Relaxed structures: P63/mmc TaS2(0001) on C2/m NbSb2(20-1)

14 cells of TaS2(0001) on 5 of NbSb2(20-1), with [7-5-20] along [152]; the film is strained by +2.2% and −2.3% in the plane and +0.1% along its normal. The learned potential PET-MAD placed the film on the substrate, for up to three pairs of terminations. DFT then relaxed up to 6 Å on each side of the interface, with the rest of the substrate held and the rest of the film rigid, and the same atoms of each slab alone.

The interface (30 Nb, 56 S, 60 Sb and 28 Ta atoms), relaxed in r2SCAN+rVV10:
174
Lattice="-9.1446 -7.3045 0 9.1446 -7.3045 0 0 0 38.4" pbc="T T F"
Sb -7.321 -8.088 6.889
Sb -3.663 -8.088 6.889
Sb -0.005 -8.088 6.889
Sb 3.653 -8.088 6.889
Sb 7.311 -8.088 6.889
Sb -0.005 -12.195 7.14
Sb -5.491 -4.89 7.14
Sb -1.833 -4.891 7.14
Sb 1.824 -4.891 7.14
Sb 5.482 -4.891 7.14
Nb -5.494 -10.085 7.96
Nb -1.836 -10.085 7.96
Nb 1.821 -10.085 7.96
Nb 5.479 -10.085 7.96
Nb -0.007 -2.781 7.96
Nb -0.005 -14.484 9.057
Nb -5.491 -7.18 9.057
Nb -1.833 -7.18 9.057
Nb 1.824 -7.18 9.057
Nb 5.482 -7.18 9.057
Sb -1.835 -12.398 9.604
Sb 1.823 -12.398 9.604
Sb -3.664 -5.094 9.604
Sb -0.006 -5.094 9.604
Sb 3.652 -5.094 9.604
Sb -3.662 -9.25 9.989
Sb -0.004 -9.25 9.989
Sb 3.654 -9.25 9.989
Sb -1.833 -1.945 9.989
Sb 1.825 -1.945 9.989
Sb -5.487 -7.352 11.965
Sb -1.829 -7.352 11.965
Sb 1.829 -7.352 11.965
Sb 5.487 -7.352 11.965
Sb 0 -0.048 11.965
Sb -1.829 -11.511 12.285
Sb 1.829 -11.511 12.285
Sb -3.658 -4.207 12.285
Sb 0 -4.207 12.285
Sb 3.658 -4.207 12.285
Nb -3.658 -9.428 12.92
Nb 0 -9.428 12.92
Nb 3.658 -9.428 12.92
Nb -1.829 -2.124 12.92
Nb 1.829 -2.124 12.92
Nb -7.316 -6.495 14.073
Nb -3.658 -6.495 14.073
Nb 0 -6.495 14.073
Nb 3.658 -6.495 14.073
Nb 7.316 -6.495 14.073
Sb 0 -11.717 14.708
Sb -5.487 -4.412 14.708
Sb -1.829 -4.412 14.708
Sb 1.829 -4.412 14.708
Sb 5.487 -4.412 14.708
Sb -5.487 -8.571 15.028
Sb -1.829 -8.571 15.028
Sb 1.829 -8.571 15.028
Sb 5.487 -8.571 15.028
Sb 0 -1.267 15.028
Sb -3.666 -6.672 17.02
Sb 0.023 -6.667 17.032
Sb -7.346 -6.647 17.083
Sb 3.655 -6.648 17.081
Sb 7.282 -6.631 17.121
Sb -3.652 -10.864 17.428
Sb 0.005 -10.884 17.433
Sb 3.642 -10.88 17.401
Sb -1.856 -3.544 17.367
Sb 1.81 -3.54 17.39
Nb -5.483 -8.764 17.923
Nb -0.034 -1.455 17.938
Nb -1.81 -8.759 17.963
Nb 1.824 -8.77 18.025
Nb 5.446 -8.769 17.999
Nb -1.845 -5.805 19.046
Nb -5.506 -5.845 19.171
Nb 1.843 -5.747 19.166
Nb -0.002 -13.123 19.337
Nb 5.506 -5.748 19.326
Sb -3.661 -3.801 19.838
Sb -0.037 -3.729 19.806
Sb 3.662 -3.631 19.828
Sb 1.855 -11.043 19.885
Sb -1.792 -10.947 19.869
Sb -7.35 -7.944 19.885
Sb -3.672 -7.869 19.917
Sb 7.282 -7.897 19.912
Sb 3.647 -7.782 19.944
Sb -0.013 -7.747 19.952
S -0.056 -13.392 22.199
S 5.743 -5.643 22.218
S -5.884 -6.596 22.323
S 1.212 -1.995 22.336
S -1.389 -10.314 22.44
S -4.658 -9.813 22.381
S 7.099 -8.781 22.373
S 2.449 -5.176 22.369
S 1.891 -10.826 22.502
S 3.817 -8.289 22.486
S -2.636 -7.208 22.498
S -0.756 -4.639 22.493
S -3.979 -4.058 22.514
S 0.569 -7.76 22.574
Ta -0.249 -0.682 23.839
Ta 1.674 -12.802 23.894
Ta -1.623 -12.284 23.853
Ta -6.163 -8.539 23.883
Ta 5.612 -7.49 23.898
Ta 4.254 -4.464 23.884
Ta -2.906 -9.123 24.007
Ta 2.348 -7.013 24.035
Ta -4.168 -5.992 23.991
Ta 1.024 -3.924 23.972
Ta -2.212 -3.399 24.028
Ta 3.665 -10.176 24.064
Ta 0.366 -9.67 24.068
Ta -0.922 -6.51 24.096
S -0.101 -13.448 25.417
S -4.721 -9.831 25.444
S 7.147 -8.711 25.421
S 5.788 -5.617 25.432
S 1.215 -1.937 25.411
S 1.882 -10.92 25.546
S -1.436 -10.413 25.505
S 3.897 -8.233 25.527
S -5.97 -6.679 25.472
S 2.547 -5.089 25.52
S 0.597 -7.754 25.609
S -2.71 -7.233 25.586
S -0.7 -4.566 25.594
S -3.967 -4.085 25.584
S 0.078 -11.56 28.482
S -3.188 -11.038 28.482
S 5.304 -9.473 28.482
S 2.038 -8.951 28.482
S -1.228 -8.43 28.482
S -4.494 -7.908 28.482
S -7.76 -7.386 28.482
S 7.263 -6.864 28.482
S 3.998 -6.343 28.482
S 0.732 -5.821 28.482
S -2.534 -5.299 28.482
S -5.8 -4.777 28.482
S 2.691 -3.212 28.482
S -0.575 -2.69 28.482
Ta 1.584 -12.78 30.028
Ta -1.682 -12.258 30.028
Ta 3.543 -10.171 30.028
Ta 0.278 -9.649 30.028
Ta -2.988 -9.128 30.028
Ta -6.254 -8.606 30.028
Ta 5.503 -7.562 30.028
Ta 2.237 -7.041 30.028
Ta -1.029 -6.519 30.028
Ta -4.295 -5.997 30.028
Ta 4.197 -4.432 30.028
Ta 0.931 -3.91 30.028
Ta -2.335 -3.389 30.028
Ta -0.376 -0.78 30.028
S 0.079 -11.56 31.588
S -3.187 -11.039 31.588
S 5.304 -9.473 31.588
S 2.038 -8.952 31.588
S -1.228 -8.43 31.588
S -4.494 -7.908 31.588
S -7.759 -7.386 31.588
S 7.264 -6.864 31.588
S 3.998 -6.343 31.588
S 0.732 -5.821 31.588
S -2.534 -5.299 31.588
S -5.8 -4.777 31.588
S 2.692 -3.212 31.588
S -0.574 -2.691 31.588

The strained slab of P63/mmc TaS2(0001) alone (56 S and 28 Ta atoms), relaxed in r2SCAN+rVV10:
84
Lattice="-9.1446 -7.3045 0 9.1446 -7.3045 0 0 0 22.4" pbc="T T F"
S -0.138 -13.479 6.599
S 1.822 -10.87 6.599
S -1.444 -10.347 6.601
S -4.71 -9.826 6.6
S 7.047 -8.783 6.6
S 3.782 -8.26 6.599
S 0.515 -7.739 6.6
S -2.75 -7.217 6.599
S -6.016 -6.695 6.601
S 5.741 -5.651 6.6
S 2.475 -5.131 6.6
S -0.79 -4.608 6.599
S -4.057 -4.086 6.601
S 1.169 -2 6.6
Ta 1.615 -12.779 8.157
Ta -1.648 -12.258 8.157
Ta 3.575 -10.17 8.157
Ta 0.311 -9.65 8.158
Ta -2.957 -9.127 8.158
Ta -6.221 -8.606 8.157
Ta 5.536 -7.562 8.157
Ta 2.269 -7.042 8.157
Ta -0.997 -6.518 8.157
Ta -4.261 -5.998 8.158
Ta 4.228 -4.432 8.157
Ta 0.963 -3.91 8.157
Ta -2.302 -3.39 8.158
Ta -0.343 -0.779 8.157
S -0.139 -13.476 9.709
S 1.821 -10.867 9.708
S -1.446 -10.345 9.707
S -4.712 -9.824 9.708
S 7.046 -8.78 9.707
S 3.78 -8.258 9.708
S 0.513 -7.736 9.708
S -2.752 -7.215 9.708
S -6.018 -6.692 9.707
S 5.739 -5.649 9.707
S 2.473 -5.128 9.708
S -0.792 -4.606 9.708
S -4.059 -4.083 9.707
S 1.167 -1.997 9.708
S 0.037 -11.535 12.691
S -3.228 -11.014 12.691
S 5.263 -9.448 12.691
S 1.997 -8.927 12.691
S -1.269 -8.405 12.691
S -4.535 -7.883 12.691
S -7.801 -7.361 12.691
S 7.223 -6.84 12.691
S 3.957 -6.318 12.691
S 0.691 -5.796 12.691
S -2.575 -5.274 12.691
S -5.841 -4.752 12.691
S 2.65 -3.187 12.691
S -0.616 -2.665 12.691
Ta 1.543 -12.755 14.237
Ta -1.723 -12.233 14.237
Ta 3.503 -10.146 14.237
Ta 0.237 -9.625 14.237
Ta -3.029 -9.103 14.237
Ta -6.295 -8.581 14.237
Ta 5.462 -7.538 14.237
Ta 2.196 -7.016 14.237
Ta -1.07 -6.494 14.237
Ta -4.336 -5.972 14.237
Ta 4.156 -4.407 14.237
Ta 0.89 -3.885 14.237
Ta -2.376 -3.364 14.237
Ta -0.417 -0.755 14.237
S 0.038 -11.535 15.798
S -3.228 -11.014 15.798
S 5.263 -9.448 15.798
S 1.998 -8.927 15.798
S -1.268 -8.405 15.798
S -4.534 -7.883 15.798
S -7.8 -7.361 15.798
S 7.223 -6.84 15.798
S 3.957 -6.318 15.798
S 0.691 -5.796 15.798
S -2.575 -5.274 15.798
S -5.841 -4.753 15.798
S 2.651 -3.187 15.798
S -0.615 -2.666 15.798
